Relaxed crystal structures

CrHfSbO6 (P-31c), relaxed in r2SCAN+U:
{"group": "P-31c", "cell": {"a": 5.077, "c": 9.084}, "sites": [["Hf", "2b", 0, 0, 0], ["Cr", "2c", "1/3", "2/3", 0.25], ["Sb", "2d", "2/3", "1/3", 0.25], ["O", "12i", 0.0009, 0.3419, 0.6319]]}

CrZrSbO6 (P-31c), relaxed in r2SCAN+U:
{"group": "P-31c", "cell": {"a": 5.088, "c": 9.149}, "sites": [["Zr", "2b", 0, 0, 0], ["Cr", "2c", "1/3", "2/3", 0.25], ["Sb", "2d", "2/3", "1/3", 0.25], ["O", "12i", 0.0008, 0.3434, 0.6327]]}

CrHfAsO6 (P-31c), relaxed in r2SCAN+U:
{"group": "P-31c", "cell": {"a": 4.911, "c": 8.98}, "sites": [["Hf", "2b", 0, 0, 0], ["Cr", "2c", "1/3", "2/3", 0.25], ["As", "2d", "2/3", "1/3", 0.25], ["O", "12i", 0.0213, 0.36, 0.6356]]}

CrSbSiO6 (P-31c), relaxed in r2SCAN+U:
{"group": "P-31c", "cell": {"a": 4.801, "c": 8.531}, "sites": [["Sb", "2b", 0, 0, 0], ["Cr", "2c", "1/3", "2/3", 0.25], ["Si", "2d", "2/3", "1/3", 0.25], ["O", "12i", 0.027, 0.3586, 0.632]]}

CrThAsO6 (P-31c), relaxed in r2SCAN+U:
{"group": "P-31c", "cell": {"a": 5.017, "c": 9.949}, "sites": [["Th", "2b", 0, 0, 0], ["Cr", "2c", "1/3", "2/3", 0.25], ["As", "2d", "2/3", "1/3", 0.25], ["O", "12i", 0.0209, 0.378, 0.6449]]}

CrHfSbO6 (P21/c), relaxed in r2SCAN+U:
{"group": "P2_1/n", "cell": {"a": 5.592, "b": 5.139, "c": 13.98, "beta": 89.68}, "sites": [["Hf", "4e", 0.1777, 0.2398, 0.0019], ["Cr", "4e", 0.3401, 0.7779, 0.1697], ["Sb", "4e", 0.6471, 0.2722, 0.1699], ["O", "4e", 0.3945, 0.4512, 0.0942], ["O", "4e", 0.5981, 0.9525, 0.0922], ["O", "4e", 0.1063, 0.917, 0.0785], ["O", "4e", 0.8834, 0.4178, 0.08], ["O", "4e", 0.1129, 0.6041, 0.256], ["O", "4e", 0.8849, 0.1072, 0.2556]]}

CrHfSbO6 (P42nm), relaxed in r2SCAN+U:
{"group": "P4_2nm", "cell": {"a": 4.696, "c": 9.327}, "sites": [["Hf", "2a", 0, 0, 0], ["Cr", "2a", 0, 0, 0.3305], ["Sb", "2a", 0, 0, 0.6646], ["O", "4c", 0.1977, 0.1977, 0.8248], ["O", "4c", 0.2001, 0.2001, 0.1677], ["O", "4c", 0.1873, 0.1873, 0.4986]]}

CrHfSbO6 (Pnc2), relaxed in r2SCAN+U:
{"group": "Pnc2", "cell": {"a": 5.135, "b": 4.654, "c": 16.924}, "sites": [["Hf", "2a", 0, 0, 0.057], ["Cr", "2a", 0, 0, 0.3869], ["Sb", "2a", 0, 0, 0.7208], ["Hf", "2b", 0.5, 0, 0.2818], ["Cr", "2b", 0.5, 0, 0.6161], ["Sb", "2b", 0.5, 0, 0.9497], ["O", "4c", 0.1742, 0.2781, 0.1339], ["O", "4c", 0.1759, 0.2701, 0.4615], ["O", "4c", 0.1591, 0.2658, 0.7974], ["O", "4c", 0.6768, 0.2764, 0.2041], ["O", "4c", 0.6623, 0.2688, 0.5384], ["O", "4c", 0.6705, 0.265, 0.8737]]}
